Relaxed structures: P4/nmm Ta2Se(001) on Fd-3m C(100)

5 cells of Ta2Se(001) on 9 of C(100), with [2-10] along [011]; the film is strained by +0.3% and +0.3% in the plane and +0.0% along its normal. The learned potential PET-MAD placed the film on the substrate, for up to three pairs of terminations. DFT then relaxed up to 6 Å on each side of the interface, with the rest of the substrate held and the rest of the film rigid, and the same atoms of each slab alone.

The slab of Fd-3m C(100) alone (144 C and 18 H atoms), relaxed in r2SCAN+rVV10:
162
Lattice="7.5494 0 0 0 7.5494 0 0 0 28" pbc="T T F"
H 2.271 1.26 6.859
H 4.787 1.26 6.859
H 7.304 1.26 6.859
H 2.271 3.776 6.859
H 4.787 3.776 6.859
H 7.304 3.776 6.859
H 2.271 6.293 6.859
H 4.787 6.293 6.859
H 7.304 6.293 6.859
H 1.154 1.255 7.624
H 3.671 1.255 7.624
H 6.187 1.255 7.624
H 1.154 3.772 7.624
H 3.671 3.772 7.624
H 6.187 3.772 7.624
H 1.154 6.288 7.624
H 3.671 6.288 7.624
H 6.187 6.288 7.624
C 0.148 1.259 7.876
C 2.665 1.259 7.876
C 5.181 1.259 7.876
C 0.148 3.775 7.876
C 2.665 3.775 7.876
C 5.181 3.775 7.876
C 0.148 6.292 7.876
C 2.665 6.292 7.876
C 5.181 6.292 7.876
C 2.511 0.001 8.711
C 5.028 0.001 8.711
C 7.544 0.001 8.711
C 2.511 2.517 8.711
C 5.028 2.517 8.711
C 7.544 2.517 8.711
C 2.511 5.034 8.711
C 5.028 5.034 8.711
C 7.544 5.034 8.711
C 1.256 0 9.61
C 3.773 0 9.61
C 6.289 0 9.61
C 1.256 2.517 9.61
C 3.773 2.517 9.61
C 6.289 2.517 9.61
C 1.256 5.033 9.61
C 3.773 5.033 9.61
C 6.289 5.033 9.61
C 1.259 1.258 10.493
C 3.775 1.258 10.493
C 6.292 1.258 10.493
C 1.259 3.775 10.493
C 3.775 3.775 10.493
C 6.292 3.775 10.493
C 1.259 6.291 10.493
C 3.775 6.291 10.493
C 6.292 6.291 10.493
C 0 1.258 11.381
C 2.516 1.258 11.381
C 5.033 1.258 11.381
C 0 3.774 11.381
C 2.516 3.774 11.381
C 5.033 3.774 11.381
C 0 6.291 11.381
C 2.516 6.291 11.381
C 5.033 6.291 11.381
C 0 0 12.267
C 2.517 0 12.267
C 5.033 0 12.267
C 0 2.517 12.267
C 2.517 2.517 12.267
C 5.033 2.517 12.267
C 0 5.033 12.267
C 2.517 5.033 12.267
C 5.033 5.033 12.267
C 1.258 0 13.157
C 3.775 0 13.157
C 6.291 0 13.157
C 1.258 2.517 13.157
C 3.775 2.517 13.157
C 6.291 2.517 13.157
C 1.258 5.033 13.157
C 3.775 5.033 13.157
C 6.291 5.033 13.157
C 1.258 1.258 14.046
C 3.775 1.258 14.046
C 6.291 1.258 14.046
C 1.258 3.775 14.046
C 3.775 3.775 14.046
C 6.291 3.775 14.046
C 1.258 6.291 14.046
C 3.775 6.291 14.046
C 6.291 6.291 14.046
C 0 1.258 14.936
C 2.517 1.258 14.936
C 5.033 1.258 14.936
C 0 3.775 14.936
C 2.517 3.775 14.936
C 5.033 3.775 14.936
C 0 6.291 14.936
C 2.517 6.291 14.936
C 5.033 6.291 14.936
C 0 0 15.826
C 2.517 0 15.826
C 5.033 0 15.826
C 0 2.517 15.826
C 2.517 2.517 15.826
C 5.033 2.517 15.826
C 0 5.033 15.826
C 2.517 5.033 15.826
C 5.033 5.033 15.826
C 1.258 0 16.715
C 3.775 0 16.715
C 6.291 0 16.715
C 1.258 2.517 16.715
C 3.775 2.517 16.715
C 6.291 2.517 16.715
C 1.258 5.033 16.715
C 3.775 5.033 16.715
C 6.291 5.033 16.715
C 1.254 1.258 17.642
C 3.77 1.258 17.59
C 6.303 1.258 17.583
C 1.254 3.775 17.643
C 3.769 3.775 17.591
C 6.303 3.775 17.584
C 1.253 6.291 17.643
C 3.769 6.291 17.59
C 6.303 6.292 17.584
C 5.04 1.258 18.407
C 5.039 3.774 18.408
C 5.039 6.292 18.407
C 7.531 1.261 18.543
C 7.532 3.777 18.545
C 7.531 6.291 18.544
C 2.524 1.258 18.551
C 2.524 3.774 18.554
C 2.524 6.291 18.553
C 5.048 0 19.236
C 5.045 2.515 19.237
C 5.046 5.033 19.236
C 2.57 0.001 19.465
C 7.517 0.001 19.458
C 2.569 2.515 19.466
C 7.516 2.518 19.46
C 2.57 5.033 19.466
C 7.52 5.034 19.462
C 3.892 0 20.28
C 6.194 0.002 20.279
C 3.89 2.517 20.282
C 6.193 2.517 20.279
C 3.892 5.034 20.282
C 6.194 5.033 20.276
C 1.21 0 20.401
C 1.209 2.517 20.402
C 1.212 5.031 20.403
C 4.359 1.258 20.959
C 5.74 1.259 20.98
C 4.358 3.775 20.959
C 5.739 3.776 20.978
C 4.359 6.292 20.96
C 5.74 6.291 20.976
C 1.493 1.258 21.169
C 1.494 3.773 21.171
C 1.495 6.291 21.168

The strained slab of P4/nmm Ta2Se(001) alone (20 Se and 40 Ta atoms), relaxed in r2SCAN+rVV10:
60
Lattice="7.5494 0 0 0 7.5494 0 0 0 30.24" pbc="T T F"
Se 2.009 1.014 6.534
Se 5.029 2.523 6.534
Se 0.499 4.033 6.534
Se 3.519 5.543 6.534
Se 6.539 7.053 6.534
Ta 4.274 0.259 7.752
Ta 7.294 1.769 7.752
Ta 2.764 3.279 7.752
Ta 5.784 4.788 7.752
Ta 1.254 6.298 7.752
Ta 2.009 1.013 9.363
Ta 5.029 2.523 9.363
Ta 0.499 4.033 9.363
Ta 3.519 5.543 9.363
Ta 6.539 7.052 9.363
Ta 4.274 0.258 10.891
Ta 7.294 1.768 10.891
Ta 2.764 3.278 10.891
Ta 5.784 4.787 10.891
Ta 1.254 6.297 10.891
Ta 2.009 1.013 12.517
Ta 5.029 2.523 12.517
Ta 0.499 4.033 12.517
Ta 3.519 5.543 12.517
Ta 6.539 7.053 12.517
Se 4.273 0.257 13.724
Se 7.292 1.766 13.724
Se 2.763 3.276 13.724
Se 5.783 4.786 13.724
Se 1.253 6.296 13.724
Se 2.008 1.012 16.518
Se 5.028 2.522 16.518
Se 0.499 4.032 16.518
Se 3.518 5.542 16.518
Se 6.538 7.052 16.518
Ta 4.274 0.258 17.725
Ta 7.294 1.768 17.725
Ta 2.765 3.278 17.725
Ta 5.784 4.788 17.725
Ta 1.255 6.298 17.725
Ta 2.009 1.013 19.35
Ta 5.029 2.522 19.35
Ta 0.499 4.032 19.35
Ta 3.519 5.542 19.35
Ta 6.539 7.052 19.35
Ta 4.275 0.259 20.865
Ta 7.295 1.769 20.865
Ta 2.765 3.278 20.865
Ta 5.785 4.788 20.865
Ta 1.255 6.298 20.865
Ta 2.007 1.011 22.464
Ta 5.027 2.521 22.464
Ta 0.497 4.031 22.464
Ta 3.517 5.541 22.464
Ta 6.536 7.05 22.464
Se 4.27 0.259 23.667
Se 7.29 1.768 23.667
Se 2.761 3.278 23.667
Se 5.78 4.788 23.667
Se 1.251 6.298 23.667
